Relaxed crystal structures

LaCuO2 (R-3m), relaxed in r2SCAN+rVV10:
{"group": "R-3m", "cell": {"a": 3.839, "c": 16.845}, "sites": [["Cu", "3a", 0, 0, 0], ["La", "3b", 0, 0, 0.5], ["O", "6c", 0, 0, 0.1063]]}

Cu2O (Pn-3m), relaxed in r2SCAN+rVV10:
{"group": "Pn-3m", "origin": 2, "cell": {"a": 4.229}, "sites": [["Cu", "4b", 0, 0, 0], ["O", "2a", 0.25, 0.25, 0.25]]}

LaInS2 (R-3m), relaxed in r2SCAN+rVV10:
{"group": "R-3m", "cell": {"a": 4.228, "c": 22.104}, "sites": [["In", "3a", 0, 0, 0], ["La", "3b", 0, 0, 0.5], ["S", "6c", 0, 0, 0.237]]}

TlLaO2 (R-3m), relaxed in r2SCAN+rVV10:
{"group": "R-3m", "cell": {"a": 3.728, "c": 18.903}, "sites": [["Tl", "3a", 0, 0, 0], ["La", "3b", 0, 0, 0.5], ["O", "6c", 0, 0, 0.2276]]}

TlLaSe2 (P63/mmc), relaxed in r2SCAN+rVV10:
{"group": "P6_3/mmc", "cell": {"a": 4.373, "c": 15.338}, "sites": [["La", "2a", 0, 0, 0], ["Tl", "2d", "1/3", "2/3", 0.75], ["Se", "4f", "1/3", "2/3", 0.1071]]}
